Relaxed structures from a DFT study of interstitial H in amorphous In-Ga-Zn oxide (In:Ga:Zn = 2:2:1)

They can include metastable forms and reference structures, such as a clean host or a free molecule. Learned potentials proposed many of the starting structures, and made any amorphous part.

A periodic cell (Ga28HIn28O98Zn14, charge -1), relaxed in r2SCAN:
169
Lattice="12.8972 0 0 0 12.8972 0 0 0 12.8972" pbc="T T T"
O 10.337 5.002 0.182
Ga 8.097 3.489 0.288
Zn 0.939 12.468 0.347
O 9.615 2.306 0.367
O 9.285 7.902 0.423
O 7.154 10.181 0.52
O 1.962 1.086 0.721
In 5.37 1.326 0.731
Ga 11.301 3.477 0.766
O 11.763 10.716 0.828
Ga 10.684 6.708 0.897
O 4.76 12.096 0.861
O 0.026 4.603 1.126
Ga 10.093 11.501 1.088
Ga 4.295 4.468 1.165
O 12.253 7.594 1.291
O 1.963 8.735 1.423
O 7.129 0.624 1.543
Ga 8.252 8.986 1.466
In 3.197 10.743 1.46
O 5.88 5.397 1.636
O 2.831 5.491 1.644
O 4.17 2.746 1.712
Zn 0.071 9.481 1.723
Zn 6.642 11.703 1.669
O 4.581 9.237 1.953
O 1.308 11.304 2.039
O 10.05 0.078 2.215
O 8.183 3.709 2.175
O 9.363 10.254 2.217
In 8.706 1.678 2.358
Zn 2.568 1.795 2.409
Ga 1.292 4.753 2.408
O 11.004 3.116 2.587
O 10.575 6.244 2.785
In 2.941 7.407 2.754
O 7.254 8.399 2.883
O 12.76 0.554 3.223
O 1.424 3.143 3.197
Zn 9.674 4.578 3.198
Ga 12.135 7.17 3.198
Ga 5.834 9.502 3.309
Ga 6.134 5.664 3.396
O 0.938 6.259 3.449
O 12.176 9.092 3.453
O 6.397 11.254 3.541
Ga 1.262 12.349 3.593
Ga 11.081 0.041 3.726
O 2.939 0.202 3.667
O 4.53 6.567 3.806
Zn 10.317 9.787 3.818
In 12.48 2.594 4.089
O 7.476 1.412 4.244
O 2.423 8.67 4.317
O 5.714 4.179 4.463
O 7.462 6.201 4.482
O 10.593 11.493 4.685
O 10.73 1.449 4.864
Ga 5.994 2.421 4.902
O 9.736 8.363 4.924
Zn 7.445 12.218 4.92
O 9.149 4.114 5.147
In 7.718 8.184 5.143
O 5.63 8.908 5.058
In 0.505 9.309 5.112
O 0.948 11.352 5.081
O 12.036 4.373 5.319
O 12.5 7.354 5.356
O 2.469 4.534 5.475
In 3.905 12.736 5.541
O 4.352 1.92 5.613
In 0.746 5.631 5.613
In 4.109 5.678 5.647
O 0.686 2.037 5.805
In 8.946 2.052 5.77
Ga 3.41 8.968 5.844
Zn 2.464 2.646 6.038
O 4.011 10.68 5.975
O 7.776 10.223 6.131
In 7.317 4.952 6.17
Ga 10.542 4.507 6.344
Ga 5.863 10.393 6.313
O 5.941 12.356 6.285
O 8.652 0.091 6.46
O 6.902 2.713 6.552
In 10.911 7.987 6.552
O 11.887 9.984 6.732
In 10.515 11.922 6.695
O 3.869 7.463 6.79
O 1.74 9.273 6.88
O 2.553 0.012 7.146
O 5.411 5.135 7.144
O 7.468 7.13 7.091
In 0.943 11.601 7.138
Zn 12.298 1.997 7.203
O 10.436 6.064 7.265
O 10.323 2.896 7.355
O 12.176 0.046 7.62
O 1.32 6.068 7.613
Zn 5.598 7.435 7.763
In 7.088 0.334 7.928
In 5.152 3.202 7.891
O 8.274 4.736 8.04
O 5.903 9.484 7.97
O 3.009 2.95 8.075
Ga 1.534 7.86 8.069
Ga 8.864 6.56 8.277
O 9.683 8.382 8.252
In 8.191 9.94 8.273
O 9.923 11.159 8.495
O 5.31 1.227 8.741
Ga 9.095 3.281 8.803
O 12.688 8.057 8.8
In 3.273 0.77 8.927
O 0.035 2.777 8.879
In 1.585 4.348 8.877
In 11.514 9.844 8.872
O 8.001 1.854 9.078
O 0.482 11.088 9.156
O 7.109 11.562 9.188
Zn 5.299 10.661 9.359
O 2.589 8.519 9.457
O 5.479 7.36 9.73
In 12.675 0.299 9.821
O 3.171 5.667 9.822
O 3.684 11.655 9.791
O 5.436 3.677 9.931
O 10.135 4.153 10.102
O 8.428 6.588 10.115
O 10.946 1.419 10.223
O 1.74 0.839 10.261
Ga 11.771 3.219 10.303
O 0.04 4.954 10.25
Ga 3.733 7.36 10.352
In 2.053 10.407 10.395
O 8.027 9.281 10.5
In 12.621 7.055 10.588
Ga 7.03 7.709 10.618
In 6.415 1.998 10.694
Ga 4.062 4.414 10.829
O 10.996 9.683 10.857
H 8.387 2.723 11.235
Ga 9.538 5.463 11.327
O 2.57 3.504 11.444
O 10.775 6.888 11.415
Zn 9.629 8.49 11.441
O 5.476 10.577 11.39
In 7.579 11.18 11.448
O 7.344 0.33 11.492
O 4.465 0.957 11.639
In 9.363 1.028 11.553
O 0.699 9.255 11.651
O 12.767 12.172 11.68
Ga 4.287 11.989 11.777
Zn 2.489 1.607 11.884
O 1.264 6.599 11.92
O 3.65 8.237 11.995
Ga 12.149 10.486 11.958
O 12.281 3.003 12.092
In 0.918 4.538 12.181
O 7.91 5.089 12.258
O 2.661 11.193 12.315
O 9.503 11.882 12.298
O 4.675 5.207 12.358
O 6.514 7.607 12.386
Ga 1.894 8.134 12.607
O 6.392 2.892 12.708
Ga 6.362 5.859 12.809
Zn 5.354 9.137 12.835

A periodic cell (Ga28HIn28O98Zn14, charge -1), relaxed in HSE06:
169
Lattice="12.8972 0 0 0 12.8972 0 0 0 12.8972" pbc="T T T"
O 10.353 5.018 0.177
Ga 8.123 3.479 0.284
O 9.634 2.299 0.372
O 9.29 7.905 0.419
Zn 0.898 12.461 0.393
O 7.182 10.194 0.513
O 1.943 1.071 0.718
In 5.364 1.337 0.706
Ga 11.321 3.493 0.759
O 11.802 10.757 0.824
Ga 10.664 6.709 0.927
O 4.742 12.113 0.862
O 0.053 4.6 1.1
Ga 10.115 11.51 1.091
Ga 4.29 4.473 1.167
O 12.227 7.602 1.313
O 1.971 8.714 1.429
In 3.197 10.744 1.45
O 7.1 0.622 1.528
Ga 8.269 9 1.463
O 5.883 5.385 1.643
O 4.169 2.741 1.683
O 2.831 5.484 1.663
Zn 0.066 9.475 1.733
Zn 6.605 11.702 1.662
O 4.603 9.285 1.937
O 1.329 11.294 2.063
O 10.029 0.075 2.237
O 8.21 3.677 2.168
O 9.409 10.242 2.201
In 8.666 1.65 2.342
Zn 2.568 1.786 2.399
Ga 1.285 4.743 2.403
O 11.063 3.144 2.581
O 10.568 6.241 2.801
In 2.885 7.38 2.781
O 7.268 8.409 2.87
O 12.753 0.535 3.244
O 1.426 3.14 3.197
Zn 9.701 4.543 3.201
Ga 12.121 7.174 3.211
Ga 5.85 9.507 3.299
Ga 6.097 5.665 3.405
O 0.916 6.243 3.45
O 12.179 9.093 3.471
O 6.419 11.251 3.536
Ga 1.258 12.336 3.616
Ga 11.066 0.059 3.742
O 2.921 0.202 3.695
O 4.494 6.566 3.807
Zn 10.322 9.809 3.837
In 12.492 2.589 4.094
O 7.465 1.417 4.243
O 2.391 8.641 4.342
O 5.675 4.17 4.438
O 7.411 6.202 4.502
O 10.598 11.514 4.712
O 10.712 1.48 4.849
Ga 5.982 2.431 4.9
O 9.715 8.374 4.918
Zn 7.426 12.243 4.92
O 5.661 8.91 5.042
In 7.71 8.178 5.141
In 0.488 9.301 5.137
O 0.937 11.337 5.102
O 9.144 4.123 5.152
O 12.043 4.355 5.359
O 12.478 7.347 5.355
O 2.453 4.562 5.494
In 3.903 12.731 5.548
O 4.35 1.905 5.603
In 0.726 5.637 5.621
In 4.101 5.684 5.652
O 0.692 2.023 5.797
In 8.934 2.066 5.765
Ga 3.387 8.971 5.852
O 4.022 10.669 5.922
Zn 2.467 2.663 6.021
O 7.778 10.218 6.147
In 7.305 4.955 6.178
Ga 5.869 10.388 6.299
O 5.936 12.349 6.289
Ga 10.53 4.507 6.353
O 8.65 0.114 6.471
O 6.896 2.737 6.533
In 10.879 7.988 6.536
O 11.875 9.95 6.739
In 10.502 11.933 6.711
O 3.891 7.47 6.77
O 1.736 9.268 6.891
O 5.398 5.107 7.124
O 7.462 7.131 7.09
In 0.937 11.613 7.143
Zn 12.306 1.997 7.199
O 2.568 12.875 7.158
O 10.422 6.074 7.254
O 10.301 2.898 7.352
O 12.174 0.039 7.624
O 1.317 6.087 7.61
Zn 5.601 7.473 7.761
In 7.084 0.327 7.93
In 5.147 3.195 7.895
O 8.276 4.745 8.029
O 5.893 9.505 7.964
O 3.008 2.962 8.07
Ga 1.518 7.872 8.09
O 9.671 8.384 8.244
Ga 8.855 6.566 8.274
In 8.191 9.944 8.266
O 9.93 11.142 8.486
O 5.299 1.219 8.718
O 0.028 2.824 8.849
Ga 9.085 3.29 8.799
In 1.587 4.364 8.847
O 12.694 8.063 8.839
In 3.276 0.759 8.922
In 11.513 9.831 8.871
O 7.961 1.884 9.046
O 0.488 11.083 9.149
O 7.121 11.561 9.177
Zn 5.309 10.673 9.37
O 2.59 8.517 9.465
O 5.478 7.377 9.728
In 12.685 0.281 9.827
O 3.167 5.654 9.847
O 3.677 11.652 9.802
O 5.416 3.644 9.933
O 10.141 4.153 10.092
O 8.413 6.581 10.109
O 1.734 0.874 10.229
O 10.974 1.407 10.229
O 0.073 4.956 10.242
Ga 11.777 3.219 10.287
Ga 3.736 7.354 10.35
In 2.054 10.404 10.396
O 8.025 9.283 10.502
In 12.618 7.027 10.592
Ga 7.03 7.71 10.618
In 6.438 1.992 10.683
Ga 4.063 4.399 10.844
O 11.002 9.705 10.857
H 8.443 2.711 11.208
Ga 9.541 5.463 11.319
O 7.385 0.326 11.445
O 10.765 6.887 11.369
Zn 9.641 8.495 11.431
O 5.494 10.591 11.398
O 2.596 3.503 11.514
In 7.594 11.182 11.45
O 4.471 0.946 11.635
In 9.39 1.031 11.559
O 0.716 9.271 11.665
O 12.795 12.165 11.67
Ga 4.288 11.983 11.783
Zn 2.482 1.592 11.883
O 1.237 6.608 11.938
O 3.652 8.217 11.993
Ga 12.167 10.487 11.953
O 12.28 3.026 12.075
In 0.932 4.539 12.163
O 7.925 5.08 12.267
O 2.679 11.167 12.312
O 9.514 11.899 12.312
O 4.703 5.186 12.363
O 6.514 7.592 12.381
Ga 1.903 8.135 12.605
O 6.435 2.861 12.682
Ga 6.378 5.85 12.822
Zn 5.367 9.133 12.837

A periodic cell (Ga28HIn28O98Zn14, charge +1), relaxed in r2SCAN:
169
Lattice="12.8972 0 0 0 12.8972 0 0 0 12.8972" pbc="T T T"
O 9.42 2.299 0.08
O 10.203 4.957 0.19
Ga 8.021 3.535 0.333
O 9.214 7.894 0.363
Zn 0.887 12.459 0.414
O 7.147 10.195 0.54
Ga 11.302 3.529 0.725
O 2.022 1.018 0.753
In 5.23 1.359 0.819
Ga 10.633 6.714 0.766
O 11.815 10.746 0.835
O 4.741 12.109 0.913
Ga 10.123 11.478 1.049
O 12.868 4.685 1.106
O 12.203 7.637 1.149
Ga 4.248 4.532 1.208
O 7.151 0.607 1.339
O 1.975 8.718 1.458
Ga 8.261 8.988 1.462
In 3.194 10.725 1.478
O 5.895 5.372 1.653
O 2.806 5.572 1.696
Zn 6.6 11.703 1.716
O 4.131 2.812 1.781
Zn 0.095 9.501 1.755
O 4.585 9.207 2.009
O 10.071 0.075 2.147
O 1.318 11.284 2.08
O 8.158 3.661 2.18
O 9.423 10.224 2.184
In 8.739 1.656 2.296
Zn 2.512 1.817 2.442
Ga 1.243 4.823 2.406
O 10.906 3.042 2.484
O 10.53 6.234 2.675
In 3.113 7.47 2.762
O 7.292 8.425 2.898
Ga 12.107 7.134 2.974
O 1.343 3.179 3.125
O 12.764 0.535 3.188
Zn 9.642 4.591 3.192
Ga 5.874 9.511 3.345
Ga 6.186 5.558 3.434
O 0.79 6.261 3.483
O 12.183 8.975 3.461
O 6.416 11.27 3.569
Ga 1.274 12.356 3.622
Ga 11.086 0.007 3.688
O 2.93 0.253 3.712
Zn 10.335 9.759 3.826
O 4.582 6.454 3.853
In 12.447 2.588 4.051
O 7.541 1.316 4.224
O 7.536 6.185 4.45
O 2.478 8.599 4.369
O 5.97 4.053 4.519
O 10.528 11.496 4.667
O 10.758 1.433 4.812
O 9.793 8.335 4.95
Ga 6.088 2.3 4.992
Zn 7.55 12.15 4.989
O 9.145 4.075 5.143
In 7.771 8.162 5.13
O 5.705 8.899 5.089
In 0.547 9.264 5.093
O 0.937 11.311 5.065
O 11.995 4.366 5.293
O 2.47 4.546 5.397
In 0.717 5.61 5.611
In 3.931 12.749 5.565
O 4.4 1.929 5.689
O 0.709 2.048 5.745
In 9.007 2.013 5.745
In 4.039 5.754 5.742
O 12.692 7.436 5.733
Ga 3.417 9.007 5.9
O 4.072 10.693 5.933
Zn 2.476 2.676 6.01
O 7.835 10.268 6.125
In 7.326 4.943 6.151
Ga 5.915 10.418 6.306
O 5.99 12.378 6.321
Ga 10.528 4.481 6.358
O 8.731 0.104 6.563
In 10.94 7.982 6.609
O 6.971 2.483 6.707
In 10.574 11.899 6.712
O 11.903 10.053 6.769
O 3.929 7.527 6.851
O 1.772 9.329 6.916
O 5.413 5.067 7.096
O 7.462 7.117 7.078
In 0.956 11.518 7.14
O 2.553 12.858 7.149
Zn 12.397 1.967 7.197
O 10.394 6.038 7.274
O 10.28 2.877 7.38
O 12.239 0.038 7.622
O 1.434 6.052 7.588
Zn 5.654 7.54 7.77
In 7.135 0.428 7.949
In 5.11 3.184 7.881
Ga 1.48 7.856 8.039
O 5.987 9.58 8.004
O 2.988 2.926 8.065
O 8.211 4.713 8.062
Ga 8.844 6.56 8.268
O 9.671 8.396 8.259
In 8.226 10.011 8.29
O 9.96 11.195 8.559
O 5.325 1.212 8.811
O 0.032 2.873 8.819
Ga 9.067 3.28 8.806
O 12.665 8.032 8.819
In 3.243 0.767 8.904
In 1.581 4.383 8.87
In 11.525 9.841 8.898
O 0.508 11.061 9.194
O 7.173 11.682 9.299
O 2.561 8.486 9.444
Zn 5.343 10.761 9.371
O 8.119 1.844 9.523
O 5.473 7.374 9.717
In 12.721 0.221 9.81
O 3.16 5.647 9.845
O 3.689 11.678 9.82
O 5.391 3.674 9.932
O 11.041 1.413 10.146
O 8.45 6.6 10.117
O 10.066 4.048 10.19
O 1.73 0.898 10.253
Ga 11.797 3.249 10.277
O 0.02 4.982 10.271
Ga 3.719 7.352 10.333
In 2.094 10.351 10.398
O 8.019 9.267 10.473
Ga 7.02 7.695 10.608
In 6.215 1.935 10.719
In 12.633 7.108 10.655
Ga 4.04 4.413 10.867
O 11.044 9.609 10.888
Ga 9.495 5.432 11.318
In 9.481 0.945 11.368
Zn 9.62 8.452 11.39
O 5.499 10.618 11.41
O 10.778 6.83 11.48
In 7.603 11.107 11.472
O 2.586 3.498 11.555
O 7.37 0.363 11.707
O 4.456 0.945 11.689
O 0.725 9.224 11.665
O 12.758 12.171 11.705
Ga 4.258 11.979 11.803
Zn 2.416 1.6 11.907
O 1.309 6.595 11.926
O 3.664 8.255 11.98
Ga 12.194 10.456 11.966
O 12.271 3.007 12.087
In 0.915 4.554 12.179
O 7.81 5.02 12.154
O 9.512 11.853 12.243
O 2.667 11.15 12.332
O 4.654 5.215 12.393
O 6.508 7.61 12.379
Ga 1.924 8.119 12.641
H 7.36 0.505 12.731
O 6.396 2.801 12.664
Ga 6.337 5.874 12.817
Zn 5.35 9.135 12.819

A periodic cell (Ga28HIn28O98Zn14, charge +1), relaxed in HSE06:
169
Lattice="12.8972 0 0 0 12.8972 0 0 0 12.8972" pbc="T T T"
O 9.388 2.26 0.062
O 10.244 4.971 0.161
Ga 8.024 3.505 0.305
O 9.195 7.904 0.336
O 7.15 10.203 0.533
Zn 0.612 12.525 0.63
Ga 11.379 3.595 0.738
O 1.925 0.971 0.771
In 5.213 1.37 0.78
Ga 10.598 6.732 0.751
O 11.883 10.867 0.853
O 4.707 12.123 0.91
Ga 10.13 11.5 1.043
O 0.039 4.72 1.084
O 12.156 7.678 1.137
Ga 4.239 4.536 1.219
O 7.099 0.603 1.32
Ga 8.269 9.005 1.449
In 3.167 10.744 1.446
O 1.982 8.702 1.459
O 4.112 2.801 1.746
O 5.897 5.356 1.664
Zn 6.547 11.702 1.698
O 2.832 5.601 1.757
Zn 0.094 9.506 1.775
O 4.572 9.234 2.033
O 9.489 10.198 2.144
O 1.329 11.248 2.148
O 10.037 0.08 2.166
O 8.189 3.619 2.15
In 8.664 1.613 2.274
Zn 2.494 1.805 2.424
Ga 1.26 4.846 2.429
O 10.991 3.097 2.478
O 10.499 6.24 2.647
In 3.185 7.523 2.757
Ga 12.079 7.129 2.933
O 7.313 8.443 2.886
O 12.76 0.499 3.146
O 1.35 3.191 3.121
Zn 9.663 4.558 3.172
Ga 5.896 9.519 3.342
Ga 6.184 5.545 3.445
O 0.693 6.226 3.518
O 12.189 8.947 3.482
O 6.446 11.267 3.556
Ga 11.077 0.028 3.69
O 2.91 0.259 3.744
Ga 1.272 12.346 3.668
Zn 10.347 9.777 3.834
O 4.594 6.45 3.869
In 12.468 2.597 4.049
O 7.553 1.306 4.228
O 2.464 8.536 4.403
O 6.023 4.021 4.497
O 7.528 6.185 4.455
O 10.55 11.514 4.68
O 10.774 1.461 4.795
Ga 6.099 2.284 5.004
O 9.793 8.351 4.958
Zn 7.558 12.151 4.993
O 9.154 4.072 5.141
In 7.78 8.15 5.122
O 5.753 8.899 5.077
In 0.552 9.252 5.102
O 0.915 11.295 5.096
O 12.023 4.329 5.372
O 2.453 4.588 5.409
In 0.693 5.632 5.63
In 3.927 12.744 5.574
O 4.406 1.913 5.671
O 0.745 1.998 5.704
In 9.022 2.014 5.74
In 4.023 5.783 5.751
O 12.737 7.475 5.872
Ga 3.397 9.016 5.918
O 4.092 10.681 5.861
Zn 2.492 2.701 5.964
In 7.324 4.937 6.139
O 7.846 10.278 6.129
Ga 5.928 10.416 6.284
O 5.988 12.372 6.316
Ga 10.518 4.474 6.374
O 8.748 0.115 6.565
In 10.922 7.998 6.615
O 6.972 2.455 6.715
In 10.582 11.898 6.725
O 3.955 7.544 6.841
O 11.895 10.056 6.802
O 1.777 9.345 6.938
O 5.401 5.02 7.045
O 7.457 7.117 7.067
Zn 12.471 1.947 7.188
In 0.948 11.506 7.162
O 2.57 12.807 7.166
O 10.371 6.052 7.253
O 10.243 2.879 7.38
O 12.249 0.03 7.638
O 1.447 6.061 7.6
Zn 5.668 7.586 7.769
In 7.137 0.432 7.93
In 5.096 3.175 7.88
O 2.983 2.926 8.047
O 8.201 4.714 8.044
Ga 1.431 7.865 8.039
O 5.99 9.605 7.989
Ga 8.83 6.561 8.256
O 9.657 8.402 8.258
In 8.227 10.024 8.277
O 9.961 11.188 8.554
O 5.317 1.203 8.796
O 0.016 2.923 8.784
Ga 9.051 3.286 8.801
In 1.584 4.387 8.841
In 3.239 0.757 8.899
O 12.652 8.044 8.868
In 11.517 9.845 8.922
O 0.511 11.056 9.217
O 7.19 11.693 9.28
O 2.543 8.458 9.449
Zn 5.36 10.789 9.362
O 8.112 1.851 9.524
O 5.466 7.383 9.71
In 12.724 0.208 9.831
O 3.684 11.674 9.812
O 5.362 3.643 9.928
O 3.146 5.604 9.889
O 8.432 6.583 10.103
O 1.717 0.943 10.215
O 11.06 1.414 10.163
O 10.07 4.053 10.175
Ga 11.802 3.252 10.27
O 0.051 4.976 10.27
Ga 3.712 7.323 10.322
In 2.108 10.326 10.388
O 8.011 9.263 10.466
Ga 7.018 7.685 10.603
In 6.207 1.916 10.697
In 12.634 7.076 10.664
Ga 4.037 4.373 10.902
O 11.036 9.681 10.917
Ga 9.498 5.434 11.304
In 9.478 0.951 11.351
O 10.764 6.847 11.442
Zn 9.633 8.476 11.37
O 5.525 10.626 11.396
In 7.615 11.1 11.464
O 7.363 0.348 11.677
O 4.443 0.925 11.681
O 2.623 3.462 11.662
O 0.729 9.239 11.678
O 12.771 12.211 11.726
Ga 4.264 11.962 11.788
Zn 2.354 1.541 11.928
O 1.289 6.606 11.943
O 3.669 8.209 11.974
Ga 12.235 10.49 11.968
O 12.287 3.035 12.083
In 0.955 4.554 12.158
O 7.83 5.022 12.18
O 2.739 11.048 12.297
O 9.499 11.874 12.251
O 4.669 5.198 12.407
O 6.499 7.591 12.367
O 6.398 2.787 12.627
Ga 1.932 8.128 12.635
H 7.343 0.497 12.682
Ga 6.346 5.863 12.833
Zn 5.346 9.127 12.778

A periodic cell (Ga28HIn28O98Zn14, charge +1), relaxed in r2SCAN:
169
Lattice="12.8972 0 0 0 12.8972 0 0 0 12.8972" pbc="T T T"
Zn 5.296 9.244 0.011
O 9.521 2.334 0.05
O 10.148 4.904 0.223
Ga 8.184 3.605 0.255
Zn 0.986 12.35 0.301
O 9.226 7.889 0.4
O 7.171 10.263 0.54
Ga 11.375 3.519 0.61
O 2.039 0.945 0.712
In 5.648 1.373 0.802
Ga 10.631 6.674 0.825
O 11.752 10.464 0.756
O 4.994 12.264 0.863
O 0.001 4.656 1.027
Ga 10.148 11.338 0.955
Ga 4.284 4.422 1.183
O 12.194 7.522 1.282
Ga 8.2 8.981 1.441
O 1.941 8.539 1.53
O 7.453 0.75 1.665
O 4.272 2.689 1.72
O 2.82 5.397 1.701
O 5.871 5.361 1.723
Zn 0.148 9.393 1.732
In 3.357 11.228 1.686
Zn 6.92 11.814 1.748
O 4.546 9.513 1.95
O 1.288 11.212 2.001
O 10.336 12.836 1.97
In 9.235 1.698 2.249
O 8.238 3.743 2.219
O 9.331 10.245 2.193
Zn 2.613 1.762 2.336
O 11.071 2.849 2.272
Ga 1.232 4.674 2.354
H 7.363 3.618 2.633
O 10.483 6.24 2.743
In 2.801 7.256 2.878
O 7.176 8.44 2.86
O 1.357 3.03 3.075
Ga 12.063 7.143 3.157
Ga 5.811 9.612 3.29
O 12.765 0.461 3.351
O 0.831 6.154 3.426
Ga 5.936 5.667 3.523
O 12.157 9.061 3.451
O 3.025 12.796 3.478
Zn 9.136 5.24 3.553
O 6.416 11.336 3.56
Ga 1.239 12.219 3.577
Ga 11.071 12.772 3.644
Zn 10.292 9.74 3.781
In 12.387 2.522 3.962
O 4.377 6.462 4.03
O 7.498 6.19 4.344
O 7.386 1.333 4.35
O 10.39 1.468 4.358
O 6.083 4.018 4.376
O 2.349 8.479 4.483
O 10.496 11.454 4.707
O 9.677 8.273 4.834
Ga 5.95 2.307 4.996
O 5.625 8.965 5.045
Zn 7.445 12.273 4.954
In 7.663 8.217 5.104
O 0.978 11.259 5.089
O 9.03 4.141 5.21
O 11.904 4.288 5.225
In 0.438 9.231 5.156
O 12.406 7.277 5.338
O 2.37 4.473 5.362
O 4.227 1.872 5.453
In 3.922 12.699 5.494
In 0.614 5.534 5.55
O 0.593 2.027 5.71
In 8.891 2.02 5.7
Ga 3.367 9.031 5.899
Zn 2.391 2.607 6
In 3.724 5.829 5.974
O 4.022 10.699 6.028
In 7.211 4.936 6.165
O 7.811 10.228 6.16
Ga 5.898 10.424 6.338
O 5.946 12.37 6.34
Ga 10.49 4.45 6.352
In 10.806 7.93 6.503
O 8.712 0.121 6.58
O 6.809 2.575 6.718
O 11.808 9.899 6.693
In 10.501 11.845 6.738
O 1.701 9.336 6.926
O 5.295 5.083 7.044
O 7.41 7.064 7.007
O 3.892 7.629 6.966
O 2.538 0.067 7.082
In 1.01 11.562 7.142
Zn 12.359 1.934 7.208
O 10.219 2.836 7.32
O 10.381 6.005 7.274
O 1.554 6.104 7.436
O 12.202 12.889 7.592
Zn 5.658 7.556 7.813
In 7.097 0.437 7.954
O 2.962 2.973 8.034
In 5.094 3.237 7.958
O 5.964 9.553 8.019
O 8.155 4.728 8.07
Ga 1.596 7.88 8.087
O 9.616 8.348 8.204
Ga 8.8 6.546 8.257
In 8.214 9.989 8.323
O 10.007 11.113 8.593
O 12.875 2.942 8.744
O 5.278 1.235 8.783
Ga 9.034 3.291 8.777
In 1.565 4.433 8.828
O 12.745 7.963 8.776
In 11.589 9.756 8.824
In 3.218 0.781 8.901
O 0.53 11.043 9.165
O 7.153 11.652 9.227
O 8.08 1.861 9.411
Zn 5.322 10.762 9.368
O 2.641 8.546 9.471
In 12.672 0.183 9.828
O 3.189 5.671 9.821
O 5.521 7.345 9.759
O 3.683 11.717 9.793
O 5.433 3.689 9.97
O 8.46 6.638 10.121
O 1.682 0.916 10.238
O 11.002 1.393 10.169
Ga 11.77 3.248 10.221
O 10.043 4.064 10.163
O 0.039 5.054 10.197
Ga 3.761 7.375 10.362
O 8.046 9.293 10.518
In 2.147 10.415 10.458
In 6.257 1.908 10.706
In 12.624 7.187 10.686
Ga 7.035 7.733 10.689
O 11.215 9.345 10.815
Ga 4.065 4.438 10.87
Ga 9.496 5.468 11.302
In 9.4 0.88 11.392
Zn 9.634 8.454 11.432
O 5.482 10.633 11.391
O 2.617 3.509 11.537
In 7.565 11.183 11.471
O 7.365 0.372 11.612
O 10.802 6.787 11.559
O 4.485 1.022 11.664
O 0.849 9.252 11.698
O 12.757 12.075 11.679
Ga 4.35 12.066 11.829
Zn 2.494 1.604 11.895
O 1.335 6.637 11.9
Ga 12.222 10.353 11.921
O 12.336 3.04 11.973
O 3.721 8.25 12.004
In 0.952 4.602 12.096
O 9.57 11.741 12.145
O 7.825 5.148 12.21
O 4.682 5.209 12.413
O 2.771 11.25 12.408
O 6.496 7.68 12.46
O 6.55 2.899 12.637
Ga 2.013 8.114 12.689
Ga 6.32 5.938 12.895
